Relaxed structures from a DFT study of interstitial Ru in Ta2O5 (C2/c)

They can include metastable forms and reference structures, such as a clean host or a free molecule. Learned potentials proposed many of the starting structures, and made any amorphous part.

A periodic cell (O50RuTa20, charge +6, net moment 2 μB), relaxed in HSE06:
71
Lattice="6.4114 -7.3006 0.0282 -7.7548 -2.4335 5.341 -5.068 -7.3006 -5.3974" pbc="T T T"
O -5.393 -6.753 -4.063
Ta -0.847 -13.505 -4.039
Ta -3.583 -10.871 -4
Ta -3.571 -6.397 -3.775
O -1.748 -10.079 -3.36
O -1.8 -14.973 -3.322
O 1.985 -11.79 -2.981
O -4.241 -9.4 -2.891
O -0.794 -12.432 -2.555
O -7.192 -10.043 -2.584
O -0.816 -7.54 -2.576
O -3.279 -11.801 -2.086
O 3.117 -9.364 -1.988
O -3.333 -6.936 -1.968
Ta -7.829 -8.601 -1.464
Ta -4.102 -13.342 -1.436
Ta -1.413 -10.92 -1.42
O -6.089 -7.856 -1.353
Ta -1.389 -6.011 -1.429
O 0.362 -10.254 -1.306
O 0.359 -5.335 -1.296
O -6.083 -12.827 -1.176
Ta -4.336 -8.608 -1.223
Ta 2.147 -10.855 -1.126
Ta 2.112 -6.065 -1.138
O -2.579 -14.307 -0.702
O -8.829 -11.87 -0.727
O -2.452 -9.384 -0.681
O -2.448 -4.489 -0.708
O 4.021 -6.89 -0.646
O -4.974 -5.175 -0.265
O -4.976 -10.081 -0.173
O 1.474 -2.726 -0.211
O 1.502 -7.563 -0.099
O -5.074 -14.832 -0.016
O -1.671 -11.943 0.104
O -7.835 -9.523 0.129
O -1.435 -6.977 0.141
O -7.681 -14.179 0.25
O -1.413 -2.108 0.155
O -10.349 -10.147 0.615
O -3.96 -2.787 0.63
Ru -6.09 -13.489 0.664
O -4.258 -12.596 0.705
O -3.973 -7.663 0.66
O 2.573 -5.164 0.676
Ta -8.538 -10.952 1.231
Ta -2.07 -8.445 1.194
Ta -8.581 -6.115 1.249
Ta -1.988 -3.613 1.189
O -0.347 -9.26 1.298
O -6.836 -6.824 1.261
Ta -5.078 -6.145 1.275
O -6.675 -11.809 1.353
O -0.277 -4.352 1.379
Ta 1.394 -8.586 1.452
Ta -4.862 -10.723 1.558
O -3.08 -5.208 1.921
O -3.119 -10.047 2.005
O -9.655 -7.656 1.987
O -5.592 -4.642 2.429
O -5.73 -9.392 2.536
O 0.725 -7.035 2.489
O -2.09 -7.592 2.843
O -8.582 -5.114 2.77
O -4.607 -6.952 3.32
O -4.632 -2.111 3.317
Ta -2.939 -6.018 3.612
Ta -2.713 -10.885 3.947
O -0.951 -10.249 4.007
Ta -5.613 -3.702 3.993

A periodic cell (O50RuTa20, charge +5, net moment 3 μB), relaxed in HSE06:
71
Lattice="6.4114 -7.3006 0.0282 -7.7548 -2.4335 5.341 -5.068 -7.3006 -5.3974" pbc="T T T"
Ta -0.826 -13.455 -4.077
O -5.404 -6.763 -4.052
Ta -3.605 -10.876 -4.004
Ta -3.584 -6.345 -3.85
O -1.799 -14.943 -3.357
O -1.774 -10.067 -3.372
O 2.005 -11.785 -2.973
O -4.266 -9.412 -2.888
O -0.804 -12.419 -2.564
O -7.198 -10.027 -2.604
O -0.824 -7.534 -2.598
O -3.295 -11.812 -2.082
O 3.103 -9.353 -1.992
O -3.332 -6.921 -2.01
Ta -7.831 -8.578 -1.489
Ta -1.413 -6.019 -1.452
Ta -4.114 -13.375 -1.434
Ta -1.433 -10.92 -1.434
O -6.09 -7.837 -1.366
O 0.347 -10.258 -1.317
Ta -4.328 -8.562 -1.253
O 0.338 -5.333 -1.311
O -6.078 -12.807 -1.18
Ta 2.135 -10.857 -1.158
Ta 2.087 -6.058 -1.149
O -8.858 -11.839 -0.75
O -2.55 -14.291 -0.719
O -2.464 -9.376 -0.702
O 3.995 -6.899 -0.661
O -2.466 -4.497 -0.717
O -4.971 -5.165 -0.257
O -4.98 -10.037 -0.179
O 1.46 -2.713 -0.206
O -5.054 -14.856 -0.065
O 1.48 -7.569 -0.125
O -1.661 -11.927 0.1
O -7.861 -9.499 0.101
O -1.447 -6.987 0.115
O -1.437 -2.135 0.14
O -7.72 -14.181 0.203
O -10.371 -10.133 0.594
O -3.969 -7.647 0.65
O -3.969 -2.789 0.62
Ru -6.053 -13.437 0.678
O -4.24 -12.569 0.702
O 2.534 -5.162 0.665
Ta -8.554 -10.949 1.207
Ta -2.074 -8.457 1.185
Ta -8.562 -6.112 1.242
Ta -2.024 -3.645 1.196
O -6.718 -11.738 1.348
O -0.343 -9.248 1.29
O -6.812 -6.8 1.269
Ta -5.044 -6.122 1.292
Ta 1.408 -8.578 1.432
O -0.298 -4.356 1.369
Ta -4.888 -10.708 1.529
O -3.131 -10.042 1.991
O -9.631 -7.643 1.969
O -3.097 -5.21 1.961
O -5.615 -4.623 2.429
O -5.733 -9.369 2.523
O 0.72 -7.029 2.468
O -2.1 -7.578 2.809
O -8.588 -5.111 2.76
O -4.621 -6.951 3.334
O -4.641 -2.096 3.303
Ta -2.938 -6.059 3.699
Ta -2.744 -10.896 3.949
O -0.978 -10.251 4.003
Ta -5.63 -3.681 3.988

A periodic cell (O50RuTa20, charge +4, net moment 2 μB), relaxed in HSE06:
71
Lattice="6.4114 -7.3006 0.0282 -7.7548 -2.4335 5.341 -5.068 -7.3006 -5.3974" pbc="T T T"
Ta -0.823 -13.448 -4.089
O -5.412 -6.768 -4.055
Ta -3.614 -10.883 -3.994
Ta -3.604 -6.273 -3.884
O -1.797 -14.94 -3.369
O -1.784 -10.066 -3.369
O 2.057 -11.825 -2.907
O -4.282 -9.429 -2.874
O -0.801 -12.415 -2.572
O -7.201 -10.018 -2.609
O -0.804 -7.534 -2.589
O -3.298 -11.822 -2.076
O 3.101 -9.35 -1.981
O -3.311 -6.938 -2.025
Ta -7.834 -8.567 -1.488
Ta -1.427 -6.036 -1.452
Ta -4.138 -13.397 -1.436
Ta -1.441 -10.923 -1.438
O -6.09 -7.829 -1.37
O 0.337 -10.263 -1.304
Ta -4.32 -8.533 -1.265
O 0.332 -5.34 -1.31
O -6.079 -12.798 -1.233
Ta 2.128 -10.872 -1.187
Ta 2.084 -6.045 -1.16
O -2.526 -14.277 -0.73
O -8.861 -11.834 -0.743
O -2.469 -9.38 -0.705
O 3.989 -6.9 -0.665
O -2.468 -4.504 -0.712
O -4.976 -10.019 -0.173
O -4.97 -5.156 -0.225
O 1.455 -2.706 -0.189
O -4.993 -14.898 -0.13
O 1.484 -7.57 -0.135
O -1.651 -11.921 0.102
O -7.867 -9.489 0.096
O -1.456 -7.002 0.114
O -1.442 -2.139 0.13
O -7.718 -14.201 0.177
O -10.375 -10.12 0.616
O -3.963 -2.791 0.629
Ru -6.036 -13.462 0.67
O -4.234 -12.584 0.708
O -3.97 -7.641 0.65
O 2.525 -5.163 0.667
Ta -8.547 -10.95 1.214
Ta -2.089 -8.479 1.192
Ta -8.557 -6.112 1.237
Ta -2.041 -3.644 1.195
O -0.344 -9.245 1.293
O -6.801 -6.79 1.282
Ta -5.029 -6.112 1.322
O -6.739 -11.711 1.389
Ta 1.416 -8.585 1.416
O -0.307 -4.355 1.362
Ta -4.932 -10.732 1.51
O -3.147 -10.054 1.986
O -9.603 -7.643 1.964
O -3.102 -5.207 1.967
O 0.731 -7.027 2.446
O -5.72 -9.361 2.52
O -5.615 -4.616 2.461
O -2.116 -7.581 2.799
O -8.587 -5.11 2.756
O -4.616 -6.947 3.344
O -4.644 -2.086 3.306
Ta -2.906 -6.049 3.728
Ta -2.76 -10.899 3.939
O -0.989 -10.252 4.002
Ta -5.632 -3.662 4.017

A periodic cell (O50RuTa20, charge +3, net moment 1 μB), relaxed in HSE06:
71
Lattice="6.4114 -7.3006 0.0282 -7.7548 -2.4335 5.341 -5.068 -7.3006 -5.3974" pbc="T T T"
Ta -0.817 -13.434 -4.089
O -5.415 -6.778 -4.057
Ta -3.624 -10.902 -3.992
Ta -3.634 -6.205 -3.897
O -1.8 -14.95 -3.373
O -1.784 -10.065 -3.374
O 2.05 -11.841 -2.89
O -4.284 -9.445 -2.86
O -0.8 -12.422 -2.566
O -7.204 -10.021 -2.603
O -0.794 -7.542 -2.58
O -3.285 -11.817 -2.071
O 3.106 -9.362 -1.981
O -3.305 -6.942 -2.039
Ta -7.838 -8.556 -1.486
Ta -1.428 -6.041 -1.451
Ta -4.147 -13.383 -1.409
Ta -1.437 -10.915 -1.438
O -6.088 -7.831 -1.377
O -6.071 -12.74 -1.337
O 0.336 -10.255 -1.309
Ta -4.313 -8.518 -1.273
O 0.333 -5.351 -1.323
Ta 2.119 -10.901 -1.214
Ta 2.098 -6.037 -1.19
O -2.5 -14.267 -0.729
O -8.866 -11.829 -0.74
O -2.469 -9.377 -0.708
O 3.97 -6.92 -0.666
O -2.469 -4.513 -0.71
O -4.986 -14.915 -0.188
O -4.97 -10.012 -0.17
O -4.961 -5.152 -0.205
O 1.457 -2.697 -0.171
O 1.476 -7.564 -0.135
O -7.784 -14.277 0.15
O -1.613 -11.908 0.106
O -7.867 -9.479 0.096
O -1.463 -7.006 0.112
O -1.454 -2.156 0.136
Ru -6.031 -13.442 0.602
O -10.373 -10.099 0.631
O -3.962 -2.794 0.633
O -4.156 -12.576 0.703
O -3.967 -7.641 0.651
O 2.501 -5.178 0.676
Ta -8.559 -10.943 1.213
Ta -2.098 -8.483 1.211
Ta -8.552 -6.101 1.238
Ta -2.073 -3.667 1.218
O -6.743 -11.705 1.347
O -0.348 -9.229 1.305
O -6.789 -6.777 1.296
Ta 1.423 -8.572 1.404
Ta -5.01 -6.104 1.356
O -0.32 -4.353 1.354
Ta -4.931 -10.777 1.488
O -3.149 -10.056 1.984
O -9.594 -7.639 1.956
O -3.129 -5.215 1.981
O -5.707 -9.396 2.524
O 0.756 -7.024 2.467
O -5.631 -4.604 2.482
O -2.121 -7.57 2.805
O -8.577 -5.112 2.765
O -4.619 -6.95 3.337
O -4.645 -2.084 3.319
Ta -2.859 -6.049 3.82
Ta -2.781 -10.92 3.954
O -1.007 -10.252 4.012
Ta -5.649 -3.641 4.034

A periodic cell (O50RuTa20, charge +2), relaxed in HSE06:
71
Lattice="6.4114 -7.3006 0.0282 -7.7548 -2.4335 5.341 -5.068 -7.3006 -5.3974" pbc="T T T"
Ta -0.794 -13.419 -4.105
O -5.398 -6.76 -4.058
Ta -3.599 -10.927 -3.997
Ta -3.625 -6.131 -3.931
O -1.773 -14.946 -3.38
O -1.78 -10.067 -3.376
O 2.089 -11.817 -2.879
O -4.271 -9.469 -2.85
O -0.775 -12.424 -2.565
O -7.178 -10.021 -2.607
O -0.789 -7.545 -2.575
O -3.258 -11.825 -2.059
O -3.292 -6.945 -2.051
O 3.131 -9.384 -1.989
Ta -7.812 -8.551 -1.494
Ta -4.134 -13.4 -1.379
O -6.033 -12.687 -1.357
Ta -1.423 -10.931 -1.437
O -6.057 -7.842 -1.373
Ta -1.423 -6.061 -1.435
O 0.353 -10.252 -1.313
Ta -4.279 -8.521 -1.281
O 0.348 -5.378 -1.335
Ta 2.127 -10.904 -1.194
Ta 2.126 -6.056 -1.242
O -8.861 -11.82 -0.755
O -2.445 -14.265 -0.738
O -2.448 -9.39 -0.705
O 3.992 -6.923 -0.67
O -2.45 -4.52 -0.704
O -4.954 -14.944 -0.245
O -4.943 -10.028 -0.159
O -4.933 -5.162 -0.2
O 1.475 -2.693 -0.163
O 1.501 -7.569 -0.141
O -1.534 -11.915 0.112
O -7.869 -9.463 0.091
O -1.458 -7.029 0.113
O -1.45 -2.162 0.12
O -7.777 -14.259 0.165
Ru -5.94 -13.374 0.606
O -10.382 -10.083 0.619
O -3.948 -2.792 0.638
O -4.015 -12.576 0.691
O -3.941 -7.652 0.655
O 2.512 -5.186 0.674
Ta -8.595 -10.924 1.207
Ta -2.106 -8.521 1.242
Ta -8.492 -6.116 1.241
Ta -2.056 -3.674 1.218
O -6.798 -11.655 1.335
O -0.331 -9.22 1.313
O -6.727 -6.795 1.31
O -0.302 -4.359 1.339
Ta -4.96 -10.906 1.44
Ta 1.439 -8.55 1.405
Ta -4.951 -6.104 1.377
O -9.561 -7.635 1.945
O -3.139 -10.07 1.986
O -3.106 -5.212 1.984
O -5.649 -9.444 2.527
O 0.781 -7.017 2.468
O -5.617 -4.602 2.481
O -2.103 -7.558 2.808
O -8.532 -5.129 2.769
O -4.589 -6.949 3.344
O -4.624 -2.087 3.314
Ta -2.776 -10.926 3.931
Ta -2.798 -6.047 3.88
O -1 -10.259 3.996
Ta -5.636 -3.635 4.03

A periodic cell (O50RuTa20, charge +1, net moment 1 μB), relaxed in HSE06:
71
Lattice="6.4114 -7.3006 0.0282 -7.7548 -2.4335 5.341 -5.068 -7.3006 -5.3974" pbc="T T T"
Ta -0.817 -13.429 -4.112
Ta -3.61 -10.954 -3.987
O -5.419 -6.769 -4.046
Ta -3.649 -6.119 -3.907
O -1.796 -14.958 -3.369
O -1.799 -10.074 -3.384
O 2.082 -11.836 -2.825
O -4.285 -9.483 -2.835
O -0.784 -12.42 -2.579
O -7.196 -10.016 -2.592
O -0.825 -7.549 -2.559
O -3.258 -11.818 -2.033
O 3.144 -9.41 -1.99
O -3.314 -6.954 -2.031
Ta -7.838 -8.538 -1.475
O -6.067 -12.667 -1.366
Ta -1.424 -10.946 -1.42
O -6.07 -7.85 -1.365
Ta -1.447 -6.063 -1.417
Ta -4.177 -13.361 -1.306
O 0.349 -10.227 -1.327
Ta -4.296 -8.543 -1.266
Ta 2.11 -6.088 -1.261
O 0.329 -5.396 -1.339
Ta 2.107 -10.892 -1.161
O -2.448 -14.269 -0.722
O -8.885 -11.824 -0.74
O -2.455 -9.408 -0.687
O 3.948 -6.971 -0.665
O -2.458 -4.52 -0.684
O -4.972 -14.911 -0.194
O -4.955 -10.048 -0.154
O -4.937 -5.152 -0.178
O 1.456 -7.578 -0.125
O 1.455 -2.702 -0.144
O -7.937 -14.357 0.09
O -1.394 -11.927 0.11
O -7.896 -9.462 0.101
O -1.474 -7.041 0.125
O -1.461 -2.17 0.131
O -10.413 -10.075 0.63
Ru -5.995 -13.32 0.658
O -3.793 -12.504 0.658
O -3.955 -7.664 0.662
O 2.438 -5.225 0.693
O -3.967 -2.779 0.663
Ta -8.637 -10.918 1.221
Ta -2.083 -3.675 1.24
O -0.348 -9.223 1.341
Ta -2.127 -8.539 1.258
O -6.714 -6.82 1.297
Ta -8.493 -6.113 1.253
O -6.84 -11.618 1.359
Ta -4.958 -10.985 1.423
Ta 1.416 -8.521 1.442
Ta -4.963 -6.117 1.391
O -0.327 -4.358 1.353
O -3.136 -10.085 2.001
O -9.569 -7.629 1.966
O -3.122 -5.212 1.994
O -5.656 -9.497 2.539
O 0.773 -7.025 2.54
O -5.633 -4.612 2.502
O -2.121 -7.56 2.811
O -8.501 -5.143 2.795
O -4.626 -6.968 3.333
O -4.639 -2.099 3.339
Ta -2.784 -10.941 3.935
Ta -2.818 -6.056 3.893
O -1.014 -10.254 4.017
Ta -5.65 -3.643 4.047

A periodic cell (O50RuTa20), relaxed in HSE06:
71
Lattice="6.4114 -7.3006 0.0282 -7.7548 -2.4335 5.341 -5.068 -7.3006 -5.3974" pbc="T T T"
Ta -0.818 -13.445 -4.117
Ta -3.611 -10.985 -3.98
O -5.417 -6.783 -4.033
Ta -3.661 -6.094 -3.897
O -1.802 -14.974 -3.357
O -1.797 -10.085 -3.398
O 2.046 -11.782 -2.882
O -4.278 -9.48 -2.832
O -0.787 -12.428 -2.586
O -7.205 -10.011 -2.587
O -0.851 -7.555 -2.561
O -3.251 -11.795 -2.015
O 3.167 -9.441 -2.021
O -3.327 -6.934 -2.029
Ta -7.845 -8.526 -1.462
O -6.097 -12.611 -1.405
Ta -1.408 -10.964 -1.411
O 0.358 -10.207 -1.354
O -6.066 -7.859 -1.362
Ta -1.448 -6.06 -1.417
O 0.329 -5.413 -1.362
Ta -4.289 -8.552 -1.266
Ta 2.115 -6.124 -1.289
Ta -4.194 -13.302 -1.185
Ta 2.103 -10.887 -1.163
O -2.433 -14.271 -0.7
O -8.91 -11.824 -0.737
O -2.444 -9.417 -0.679
O 3.917 -7.027 -0.666
O -2.457 -4.516 -0.691
O -4.996 -14.882 -0.177
O -4.943 -10.056 -0.165
O -4.913 -5.156 -0.192
O 1.423 -7.567 -0.104
O 1.452 -2.704 -0.129
O -8.034 -14.465 0.042
O -1.243 -11.945 0.097
O -7.907 -9.461 0.103
O -1.476 -7.04 0.123
O -1.458 -2.169 0.132
Ru -6.125 -13.275 0.551
O -3.575 -12.404 0.637
O -10.426 -10.053 0.631
O -3.978 -2.756 0.649
O -3.948 -7.667 0.662
O 2.395 -5.251 0.709
Ta -8.651 -10.926 1.218
Ta -2.105 -3.659 1.245
O -6.85 -11.582 1.333
Ta -2.129 -8.546 1.268
O -6.675 -6.845 1.286
Ta -8.456 -6.112 1.259
O -0.343 -4.342 1.349
Ta -4.936 -11.058 1.379
O -0.353 -9.218 1.361
Ta -4.947 -6.117 1.392
Ta 1.392 -8.459 1.493
O -3.109 -10.091 2.007
O -9.571 -7.615 1.97
O -3.126 -5.206 1.997
O -5.654 -9.549 2.539
O -5.637 -4.615 2.503
O 0.782 -7.01 2.619
O -2.121 -7.551 2.813
O -8.451 -5.165 2.822
O -4.646 -6.986 3.317
O -4.644 -2.109 3.354
Ta -2.783 -10.959 3.923
Ta -2.818 -6.056 3.911
O -1.019 -10.249 4.027
Ta -5.66 -3.649 4.054

A periodic cell (O50RuTa20, charge +1, net moment 1 μB), relaxed in HSE06:
71
Lattice="6.4114 -7.3006 0.0282 -7.7548 -2.4335 5.341 -5.068 -7.3006 -5.3974" pbc="T T T"
Ta -0.788 -13.416 -4.119
O -5.399 -6.773 -4.063
Ta -3.597 -10.934 -3.996
Ta -3.639 -6.095 -3.932
O -1.765 -14.939 -3.385
O -1.779 -10.061 -3.375
O -4.278 -9.48 -2.847
O 2.12 -11.944 -2.707
O -0.767 -12.42 -2.577
O -7.17 -9.996 -2.603
O -0.782 -7.539 -2.572
O -3.253 -11.82 -2.062
O 3.135 -9.394 -1.992
O -3.272 -6.978 -2.044
O -6.024 -12.607 -1.62
Ta -7.825 -8.518 -1.484
Ta -4.203 -13.362 -1.381
Ta -1.421 -10.932 -1.443
O -6.054 -7.835 -1.369
Ta -1.432 -6.063 -1.424
O 0.349 -10.248 -1.317
Ta -4.277 -8.522 -1.284
Ta 2.136 -6.055 -1.256
O 0.348 -5.393 -1.34
Ta 2.126 -10.905 -1.166
O -8.845 -11.814 -0.758
O -2.447 -14.254 -0.733
O -2.445 -9.399 -0.701
O 3.992 -6.932 -0.673
O -2.439 -4.523 -0.68
O -4.962 -14.937 -0.258
O -4.939 -10.036 -0.159
O 1.489 -2.686 -0.153
O 1.505 -7.575 -0.144
O -4.948 -5.139 -0.133
O -7.794 -14.27 0.144
O -1.509 -11.916 0.107
O -7.873 -9.445 0.092
O -1.454 -7.037 0.118
O -1.454 -2.164 0.114
Ru -5.961 -13.359 0.611
O -10.384 -10.07 0.615
O -3.99 -12.581 0.682
O -3.94 -7.659 0.654
O 2.502 -5.194 0.672
O -3.933 -2.788 0.673
Ta -8.617 -10.906 1.208
Ta -2.112 -8.534 1.247
Ta -8.487 -6.124 1.221
Ta -2.065 -3.672 1.242
O -6.819 -11.627 1.331
O -0.331 -9.224 1.314
O -6.728 -6.809 1.316
O -0.295 -4.341 1.283
Ta -4.966 -10.935 1.428
Ta 1.438 -8.538 1.412
Ta -4.949 -6.117 1.409
O -9.559 -7.633 1.947
O -3.136 -10.081 1.98
O -3.117 -5.208 1.978
O -5.64 -9.459 2.528
O 0.794 -7.035 2.48
O -5.626 -4.612 2.508
O -2.113 -7.573 2.81
O -8.531 -5.134 2.756
O -4.591 -6.955 3.349
O -4.615 -2.086 3.321
Ta -2.775 -10.939 3.922
Ta -2.743 -6.023 3.875
O -1 -10.263 3.994
Ta -5.631 -3.628 4.041

A periodic cell (O50RuTa20, charge +6, net moment 2 μB), relaxed in DD-RSH-CAM:
71
Lattice="6.4114 -7.3006 0.0282 -7.7548 -2.4335 5.341 -5.068 -7.3006 -5.3974" pbc="T T T"
O -5.401 -6.733 -4.055
Ta -0.853 -13.535 -4.023
Ta -3.582 -10.875 -3.979
Ta -3.574 -6.38 -3.803
O -1.749 -10.083 -3.35
O -1.809 -14.986 -3.306
O 2.019 -11.778 -2.969
O -4.228 -9.419 -2.87
O -0.807 -12.43 -2.571
O -7.208 -10.044 -2.607
O -0.83 -7.533 -2.586
O -3.286 -11.831 -2.089
O 3.107 -9.355 -1.993
O -3.34 -6.935 -1.997
Ta -7.836 -8.622 -1.471
Ta -4.102 -13.381 -1.439
Ta -1.424 -10.936 -1.424
O -6.098 -7.893 -1.359
Ta -1.394 -6.012 -1.443
O 0.352 -10.295 -1.297
O 0.356 -5.361 -1.288
O -6.072 -12.848 -1.154
Ta -4.335 -8.6 -1.223
Ta 2.146 -10.856 -1.129
Ta 2.116 -6.047 -1.114
O -2.578 -14.324 -0.698
O -8.82 -11.896 -0.711
O -2.458 -9.398 -0.675
O -2.449 -4.489 -0.709
O 4.023 -6.892 -0.631
O -4.957 -5.164 -0.242
O 1.491 -2.727 -0.183
O -4.966 -10.05 -0.145
O 1.524 -7.544 -0.076
O -5.071 -14.839 -0.022
O -1.689 -11.962 0.086
O -7.859 -9.536 0.115
O -1.461 -6.988 0.113
O -1.426 -2.103 0.132
O -7.694 -14.218 0.246
O -10.356 -10.147 0.609
O -3.973 -7.65 0.647
O -3.96 -2.779 0.611
Ru -6.004 -13.429 0.709
O -4.253 -12.572 0.71
O 2.585 -5.162 0.684
Ta -8.541 -10.952 1.236
Ta -2.077 -8.443 1.178
Ta -8.576 -6.119 1.241
Ta -1.983 -3.595 1.165
O -0.353 -9.234 1.288
O -6.83 -6.801 1.26
Ta -5.075 -6.142 1.28
O -6.698 -11.745 1.367
Ta 1.391 -8.595 1.446
O -0.28 -4.323 1.367
Ta -4.893 -10.691 1.578
O -3.069 -5.194 1.91
O -3.136 -10.027 2.017
O -9.645 -7.654 1.988
O 0.734 -7.056 2.488
O -5.57 -4.66 2.456
O -5.718 -9.363 2.564
O -8.602 -5.105 2.744
O -2.095 -7.573 2.816
O -4.582 -6.945 3.322
O -4.637 -2.135 3.303
Ta -2.918 -5.995 3.583
Ta -2.722 -10.884 3.928
O -0.952 -10.29 3.994
Ta -5.613 -3.717 4.009

A periodic cell (O50RuTa20, charge +5, net moment 3 μB), relaxed in DD-RSH-CAM:
71
Lattice="6.4114 -7.3006 0.0282 -7.7548 -2.4335 5.341 -5.068 -7.3006 -5.3974" pbc="T T T"
Ta -0.822 -13.45 -4.079
Ta -3.601 -10.871 -3.996
O -5.402 -6.741 -4.046
Ta -3.584 -6.339 -3.847
O -1.776 -10.058 -3.365
O -1.796 -14.931 -3.35
O 2.01 -11.778 -2.973
O -4.251 -9.423 -2.867
O -0.817 -12.412 -2.577
O -7.214 -10.014 -2.629
O -0.836 -7.526 -2.621
O -3.294 -11.823 -2.093
O 3.099 -9.358 -1.995
O -3.335 -6.924 -2.02
Ta -7.832 -8.585 -1.5
Ta -1.414 -6.024 -1.461
Ta -4.107 -13.38 -1.43
Ta -1.437 -10.926 -1.442
O -6.092 -7.87 -1.364
O 0.344 -10.292 -1.311
O 0.338 -5.365 -1.31
O -6.073 -12.83 -1.171
Ta 2.135 -10.863 -1.161
Ta -4.327 -8.566 -1.245
Ta 2.09 -6.061 -1.138
O -2.556 -14.301 -0.712
O -8.864 -11.847 -0.746
O -2.466 -9.386 -0.694
O 3.999 -6.903 -0.652
O -2.468 -4.506 -0.714
O -4.967 -10.023 -0.156
O -4.953 -5.156 -0.234
O 1.474 -2.703 -0.185
O 1.496 -7.555 -0.106
O -5.053 -14.84 -0.046
O -1.684 -11.94 0.079
O -7.875 -9.513 0.079
O -1.466 -6.999 0.093
O -1.453 -2.145 0.119
O -7.711 -14.178 0.202
O -10.371 -10.121 0.59
O -3.968 -7.638 0.643
O -3.972 -2.78 0.604
Ru -6.055 -13.431 0.683
O -4.255 -12.563 0.697
O 2.541 -5.155 0.657
Ta -8.555 -10.949 1.196
Ta -2.077 -8.456 1.176
Ta -8.561 -6.11 1.235
Ta -2.027 -3.642 1.186
O -6.719 -11.727 1.34
O -0.34 -9.214 1.289
O -6.809 -6.769 1.27
Ta -5.038 -6.117 1.299
Ta 1.413 -8.575 1.436
O -0.299 -4.322 1.36
Ta -4.89 -10.708 1.54
O -3.138 -10.034 2
O -9.63 -7.639 1.976
O -3.091 -5.203 1.977
O -5.598 -4.635 2.45
O -5.718 -9.378 2.544
O 0.735 -7.04 2.484
O -8.607 -5.103 2.738
O -2.111 -7.564 2.787
O -4.612 -6.957 3.336
O -4.64 -2.106 3.292
Ta -2.937 -6.066 3.704
Ta -2.748 -10.901 3.942
O -0.98 -10.286 3.998
Ta -5.625 -3.687 3.997

A periodic cell (O50RuTa20, charge +4, net moment 2 μB), relaxed in DD-RSH-CAM:
71
Lattice="6.4114 -7.3006 0.0282 -7.7548 -2.4335 5.341 -5.068 -7.3006 -5.3974" pbc="T T T"
Ta -0.818 -13.441 -4.094
Ta -3.612 -10.88 -3.986
O -5.407 -6.739 -4.05
Ta -3.598 -6.273 -3.877
O -1.793 -14.927 -3.362
O -1.785 -10.057 -3.361
O 2.068 -11.819 -2.911
O -4.266 -9.438 -2.855
O -0.814 -12.407 -2.587
O -7.218 -10.007 -2.632
O -0.818 -7.527 -2.61
O -3.298 -11.834 -2.085
O 3.098 -9.355 -1.986
O -3.314 -6.942 -2.033
Ta -7.837 -8.573 -1.498
Ta -1.426 -6.042 -1.458
Ta -4.135 -13.401 -1.428
Ta -1.445 -10.928 -1.444
O -6.09 -7.863 -1.369
O 0.335 -10.298 -1.306
Ta -4.318 -8.54 -1.256
O 0.333 -5.371 -1.308
O -6.077 -12.821 -1.224
Ta 2.13 -10.882 -1.192
Ta 2.089 -6.047 -1.152
O -2.533 -14.287 -0.725
O -8.864 -11.843 -0.739
O -2.47 -9.389 -0.697
O 3.993 -6.904 -0.656
O -2.469 -4.513 -0.711
O -4.963 -10.007 -0.152
O -4.952 -5.147 -0.205
O 1.47 -2.696 -0.169
O -4.995 -14.879 -0.1
O 1.501 -7.557 -0.115
O -1.674 -11.933 0.083
O -7.881 -9.502 0.075
O -1.472 -7.013 0.094
O -1.459 -2.149 0.11
O -7.712 -14.196 0.175
O -10.374 -10.111 0.608
O -3.97 -7.633 0.643
O -3.966 -2.783 0.613
Ru -6.036 -13.454 0.668
O -4.249 -12.58 0.704
O 2.532 -5.155 0.66
Ta -8.549 -10.948 1.205
Ta -2.092 -8.477 1.187
Ta -8.56 -6.111 1.232
Ta -2.048 -3.642 1.187
O -0.342 -9.21 1.291
O -6.8 -6.757 1.282
Ta -5.022 -6.106 1.33
O -6.739 -11.699 1.378
Ta 1.422 -8.582 1.419
O -0.309 -4.321 1.356
Ta -4.933 -10.731 1.519
O -3.153 -10.045 1.995
O -9.601 -7.64 1.971
O -3.098 -5.2 1.981
O -5.706 -9.37 2.539
O 0.746 -7.037 2.467
O -5.6 -4.626 2.48
O -8.606 -5.103 2.736
O -2.128 -7.568 2.779
O -4.61 -6.952 3.344
O -4.644 -2.094 3.297
Ta -2.906 -6.058 3.729
Ta -2.764 -10.904 3.932
O -0.991 -10.287 3.999
Ta -5.63 -3.666 4.022
